Relaxed crystal structures

Na4IrO5 (P-1), relaxed in r2SCAN:
{"group": "P-1", "cell": {"a": 5.631, "b": 8.433, "c": 5.618, "alpha": 101.51, "beta": 101.99, "gamma": 109.23}, "sites": [["Ir", "2i", 0.1989, 0.2021, 0.1026], ["Na", "1b", 0, 0, 0.5], ["Na", "1c", 0, 0.5, 0], ["Na", "2i", 0.4171, 0.9032, 0.2082], ["Na", "2i", 0.8022, 0.296, 0.4145], ["Na", "2i", 0.4001, 0.4006, 0.7015], ["O", "2i", 0.1572, 0.9628, 0.8857], ["O", "2i", 0.5298, 0.318, 0.0587], ["O", "2i", 0.1834, 0.4045, 0.3105], ["O", "2i", 0.3727, 0.156, 0.3996], ["O", "2i", 0.0202, 0.2426, 0.8029]]}

Sr3Ir2O9 (Cm), relaxed in r2SCAN:
{"group": "Cm", "cell": {"a": 9.582, "b": 5.528, "c": 7.405, "beta": 114.94}, "sites": [["Sr", "2a", 0, 0, 0], ["Sr", "2a", 0.2119, 0, 0.6323], ["Sr", "2a", 0.7929, 0, 0.371], ["Ir", "2a", 0.3925, 0, 0.1827], ["Ir", "2a", 0.6086, 0, 0.8273], ["O", "2a", 0.4578, 0, 0.9578], ["O", "4b", 0.2372, 0.2569, 0.0286], ["O", "2a", 0.2969, 0, 0.352], ["O", "2a", 0.7406, 0, 0.7007], ["O", "4b", 0.5327, 0.2435, 0.3103], ["O", "4b", 0.4901, 0.2506, 0.6744]]}
